Relaxed crystal structures

LuMgSn (I4/mmm), relaxed in r2SCAN:
{"group": "I4/mmm", "cell": {"a": 4.323, "c": 15.625}, "sites": [["Lu", "4e", 0, 0, 0.3332], ["Mg", "4c", 0, 0.5, 0], ["Sn", "4e", 0, 0, 0.1381]]}

LuTiSn (I4/mmm), relaxed in r2SCAN:
{"group": "I4/mmm", "cell": {"a": 4.223, "c": 15.592}, "sites": [["Lu", "4e", 0, 0, 0.3296], ["Ti", "4c", 0, 0.5, 0], ["Sn", "4e", 0, 0, 0.13]]}

LuTiSn (I4/mmm), no spin, relaxed in r2SCAN:
{"group": "I4/mmm", "cell": {"a": 4.216, "c": 15.55}, "sites": [["Lu", "4e", 0, 0, 0.3314], ["Ti", "4c", 0, 0.5, 0], ["Sn", "4e", 0, 0, 0.1296]]}

LuBeSn (P63/mmc), relaxed in r2SCAN:
{"group": "P6_3/mmc", "cell": {"a": 4.126, "c": 8.084}, "sites": [["Lu", "2a", 0, 0, 0], ["Be", "2c", "1/3", "2/3", 0.25], ["Sn", "2d", "1/3", "2/3", 0.75]]}

YbBeSn (P63mc), relaxed in r2SCAN:
{"group": "P6_3mc", "cell": {"a": 4.394, "c": 7.386}, "sites": [["Yb", "2a", 0, 0, 0], ["Be", "2b", "1/3", "2/3", 0.1937], ["Sn", "2b", "1/3", "2/3", 0.7655]]}

LiHfSn (P63/mmc), relaxed in r2SCAN:
{"group": "P6_3/mmc", "cell": {"a": 4.572, "c": 6.273}, "sites": [["Li", "2c", "1/3", "2/3", 0.25], ["Hf", "2a", 0, 0, 0], ["Sn", "2d", "1/3", "2/3", 0.75]]}

MgHfSn (P63/mmc), relaxed in r2SCAN:
{"group": "P6_3/mmc", "cell": {"a": 4.906, "c": 6.078}, "sites": [["Mg", "2c", "1/3", "2/3", 0.25], ["Hf", "2a", 0, 0, 0], ["Sn", "2d", "1/3", "2/3", 0.75]]}
